Relaxed surfaces of MgN3ScZr (R3m)

Miller indices refer to the conventional cell with roughly a = 3.3 Å, c = 23.7 Å. A slab's termination, or an adsorbate's site, needn't be the most stable one. Unless it was free, the lattice is the bulk crystal's, which may come from another functional.

A (01-15) slab (5 Mg, 15 N, 5 Sc and 5 Zr atoms), relaxed in r2SCAN with the first 8 atoms held:
30
Lattice="3.249 0 0 1.6245 9.3081 0 0 0 25.7428" pbc="T T F"
Mg 1.625 0.756 10.951
N 1.625 6.897 12.361
Zr 3.249 5.572 12.674
N 1.625 3.885 12.776
Sc 3.249 2.264 12.917
N 1.625 0.721 13.102
Mg 1.625 8.646 13.382
N 3.249 5.479 14.792
N 3.249 0.321 7.553
Zr 3.249 8.451 7.838
N 1.625 6.624 8.066
Mg 3.249 2.194 8.245
Sc 3.249 5.104 8.199
N 1.625 3.582 8.349
N 3.249 8.331 9.954
Zr 1.625 7.006 10.197
N 3.249 5.277 10.411
Sc 1.625 3.629 10.451
N 3.249 2.122 10.802
Zr 1.625 4.185 15.057
Sc 1.625 0.833 15.267
N 3.249 2.47 15.3
N 1.625 8.622 15.512
Mg 3.249 7.249 15.721
N 1.625 4.001 17.331
Zr 3.249 2.609 17.381
N 1.625 1.035 17.566
Sc 1.625 8.741 17.649
N 3.249 7.213 17.841
Mg 1.625 5.912 17.985

A (11-20) slab (7 Mg, 21 N, 7 Sc and 7 Zr atoms), relaxed in r2SCAN:
42
Lattice="5.6275 0 0 1.8758 8.0405 0 0 0 24.7471" pbc="T T F"
N 2.153 5.993 7.449
N 3.576 1.028 7.648
Zr 3.918 4.912 7.604
Mg 7.127 7.879 7.566
Sc 1.859 2.193 7.691
N 5.671 3.588 7.671
Zr 6.718 5.005 8.928
N 2.879 3.625 9.004
N 0.867 0.995 9.084
Sc 4.669 2.238 9.061
N 4.763 5.96 9.07
Mg 4.563 7.967 9.144
N 1.954 5.961 10.733
N 3.682 0.998 10.77
Sc 1.828 2.245 10.81
N 5.64 3.561 10.805
Zr 3.838 4.999 10.765
Mg 7.425 7.981 10.756
N 0.916 1.015 12.374
Sc 4.667 2.272 12.374
N 2.824 3.584 12.374
Zr 6.633 4.978 12.374
N 4.729 5.984 12.374
Mg 4.662 8.003 12.374
Sc 1.828 2.245 13.937
N 5.64 3.561 13.942
N 3.682 0.998 13.977
Zr 3.838 4.999 13.982
N 1.954 5.961 14.014
Mg 7.425 7.981 13.991
Mg 4.563 7.967 15.603
N 0.867 0.995 15.663
Sc 4.669 2.238 15.686
N 2.879 3.625 15.743
N 4.763 5.96 15.677
Zr 6.718 5.005 15.819
N 3.576 1.028 17.099
Sc 1.859 2.193 17.056
N 5.671 3.588 17.076
Zr 3.918 4.912 17.143
Mg 7.127 7.879 17.181
N 2.153 5.993 17.299

A (0 2 -2 13) slab (10 Mg, 30 N, 10 Sc and 10 Zr atoms), relaxed in r2SCAN with the first 24 atoms held:
60
Lattice="3.249 0 0 1.6245 20.1808 0 0 0 25.2489" pbc="T T F"
N 1.625 0.783 10.871
N 3.249 14.744 10.863
Sc 1.625 16.298 10.865
N 3.249 17.924 10.92
Mg 1.625 13.338 10.974
Zr 1.625 19.611 11.023
N 3.249 3.803 11.984
Sc 1.625 5.358 11.986
N 3.249 6.984 12.042
N 3.249 10.023 11.992
Mg 1.625 2.397 12.095
Zr 1.625 8.671 12.144
N 1.625 13.044 13.105
Sc 3.249 14.598 13.107
N 1.625 19.264 13.113
Mg 3.249 11.638 13.216
N 1.625 16.224 13.163
Zr 3.249 17.911 13.265
N 1.625 2.103 14.226
Sc 3.249 3.658 14.228
N 1.625 8.323 14.234
Mg 3.249 0.697 14.337
N 1.625 5.284 14.284
Zr 3.249 6.971 14.386
N 3.249 7.112 7.613
Sc 1.625 8.746 7.645
N 3.249 13.308 7.572
Mg 1.625 5.859 7.712
N 3.249 10.209 7.676
Zr 1.625 12.116 7.686
N 3.249 2.425 8.608
Mg 3.249 15.092 8.571
N 1.625 16.503 8.729
Sc 3.249 17.992 8.74
Zr 1.625 1.15 8.802
N 1.625 19.579 8.795
Mg 3.249 4.016 9.8
N 1.625 5.462 9.803
Sc 3.249 7.031 9.784
N 1.625 8.633 9.843
N 1.625 11.721 9.764
Zr 3.249 10.397 9.872
N 3.249 11.343 15.309
Sc 1.625 12.91 15.291
Mg 1.625 9.977 15.383
N 3.249 17.602 15.431
N 3.249 14.511 15.465
Zr 1.625 16.259 15.599
N 3.249 0.473 16.439
Sc 1.625 1.962 16.377
N 3.249 3.615 16.457
Zr 1.625 5.162 16.455
Mg 3.249 19.303 16.473
N 3.249 6.543 16.555
Mg 3.249 8.381 17.467
N 1.625 9.637 17.466
Sc 3.249 11.233 17.459
N 1.625 12.75 17.549
Zr 3.249 14.413 17.598
N 1.625 15.705 17.607

A (01-18) slab (5 Mg, 15 N, 5 Sc and 5 Zr atoms), relaxed in r2SCAN with the first 10 atoms held:
30
Lattice="3.249 0 0 0 10.9977 0 0 0 23.9163" pbc="T T F"
Zr 1.625 4.277 10.245
N 0 5.638 10.232
Mg 0 7.119 11.614
N 1.625 8.529 11.647
Sc 0 10.075 11.807
N 1.625 0.689 12.029
Zr 0 2.357 12.302
N 1.625 3.718 12.289
Mg 1.625 5.199 13.671
N 0 6.609 13.704
Mg 0 0.066 7.6
N 1.625 1.312 7.62
Sc 0 2.91 7.83
N 1.625 4.391 7.999
Zr 0 6.212 8.213
N 1.625 7.463 8.158
Mg 1.625 8.969 9.502
N 0 10.406 9.604
Sc 1.625 0.961 9.805
N 0 2.583 9.99
Sc 1.625 8.148 13.833
N 0 9.758 14.138
N 0 1.831 14.39
Zr 1.625 0.475 14.469
Mg 0 3.427 15.639
N 1.625 4.721 15.716
Sc 0 6.276 15.837
N 1.625 7.815 16.053
Zr 0 9.439 16.262
N 1.625 10.737 16.394
